Relaxed structures: In0.625Ga0.375As/Al0.5625Ga0.4375As on In0.375Al0.625As(001)

Each layer is strained to the substrate's lattice, and an alloy is one quasirandom cell.

Bulk Al0.5625Ga0.4375As, strained in its (001) plane (9 Al, 16 As and 7 Ga atoms), relaxed in r2SCAN+rVV10:
32
Lattice="8.235 0 0 0 8.235 0 0 0 11.0017" pbc="T T T"
Al 0 -0.001 0.688
Al 4.118 0 0.69
Al 0 4.118 0.685
Ga 4.118 4.119 0.689
As 2.059 0 2.061
As 6.177 -0.001 2.058
As 2.057 4.117 2.061
As 6.178 4.118 2.059
Al 2.061 2.061 3.438
Ga 6.175 2.061 3.438
Ga 2.06 6.173 3.438
Ga 6.175 6.174 3.438
As 0 2.059 4.813
As 4.118 2.058 4.814
As -0.001 6.177 4.815
As 4.118 6.177 4.817
Al -0.001 0 6.191
Al 4.118 0 6.191
Ga 4.118 4.118 6.187
Ga 8.234 4.118 6.187
As 2.06 0 7.563
As 6.175 0 7.561
As 2.059 4.117 7.568
As 6.176 4.117 7.566
Al 2.058 2.058 8.939
Al 6.177 2.057 8.941
Al 2.057 6.177 8.937
Ga 6.176 6.175 8.938
As 0.001 2.059 10.315
As 4.117 2.058 10.312
As 0 6.176 10.316
As 4.117 6.177 10.314

A superlattice of the two layers (13 Al, 48 As, 18 Ga and 17 In atoms), relaxed in r2SCAN:
96
Lattice="8.235 0 0 0 8.235 0 0 0 34.5907" pbc="T T T"
Ga 4.115 4.118 0.731
In 0.004 0.002 0.781
In 4.113 0.003 0.782
In 0.005 4.116 0.777
As 2.179 4.118 2.233
As 6.058 4.119 2.203
As 6.177 0.001 2.345
As 2.058 0.001 2.372
In 2.105 2.103 3.892
In 6.134 2.105 3.851
In 2.105 6.134 3.891
In 6.135 6.132 3.851
As 8.214 2.17 5.401
As 8.214 6.065 5.401
As 4.145 2.059 5.523
As 4.145 6.177 5.522
Ga 4.161 0 6.884
In 8.188 0 6.862
Ga 4.149 4.118 6.871
Ga 8.188 4.118 6.859
As 2.05 4.118 8.141
As 2.161 0 8.251
As 6.167 4.118 8.316
As 6.07 0 8.426
In 2.092 2.098 9.762
Ga 6.133 2.096 9.76
In 2.092 6.137 9.762
Ga 6.133 6.14 9.76
As 8.132 2.06 11.16
As 8.132 6.175 11.16
As 4.213 2.168 11.287
As 4.213 6.067 11.287
In 8.191 0 12.741
In 8.204 4.117 12.745
In 4.155 0 12.752
Ga 4.169 4.117 12.768
As 2.159 4.117 14.183
As 2.053 0 14.278
As 6.092 4.117 14.272
As 6.177 0 14.366
In 2.08 2.086 15.83
In 2.08 6.149 15.83
In 6.161 2.086 15.891
In 6.161 6.149 15.889
As 0.02 2.077 17.444
As 0.019 6.159 17.441
As 4.102 2.062 17.48
As 4.104 6.172 17.478
Al 0.012 4.119 18.802
Ga 4.11 4.118 18.831
Al 0.011 8.233 18.779
Al 4.109 8.233 18.816
As 2.05 0.001 20.174
As 2.052 4.116 20.192
As 6.186 4.117 20.17
As 6.186 8.234 20.152
Al 2.058 2.058 21.548
Ga 6.18 2.058 21.538
Ga 2.057 6.175 21.548
Ga 6.18 6.175 21.537
As 0 2.056 22.912
As 4.121 2.054 22.907
As 4.121 6.18 22.91
As 8.233 6.179 22.916
Al 4.122 0 24.277
Al 8.234 0 24.279
Ga 4.121 4.118 24.271
Ga 8.233 4.118 24.272
As 2.061 0 25.636
As 6.177 0 25.637
As 2.058 4.116 25.646
As 6.178 4.115 25.645
Al 2.058 2.056 27.003
Al 6.18 2.055 27.008
Al 2.057 6.178 27
Ga 6.179 6.176 27.004
As 0.002 2.051 28.376
As 4.118 2.055 28.36
As 0.002 6.184 28.378
As 4.117 6.179 28.363
Al 4.12 -0.001 29.731
Al 0.001 4.118 29.722
Ga 4.12 4.119 29.722
Al 0.001 8.234 29.759
As 2.079 0.001 31.11
As 6.16 0 31.109
As 2.06 4.115 31.082
As 6.177 4.117 31.082
Al 2.079 2.073 32.465
Ga 6.158 2.073 32.47
Ga 2.078 6.16 32.462
Ga 6.158 6.161 32.468
As 0.007 2.059 33.779
As 0.004 6.176 33.785
As 4.113 2.143 33.858
As 4.115 6.095 33.861
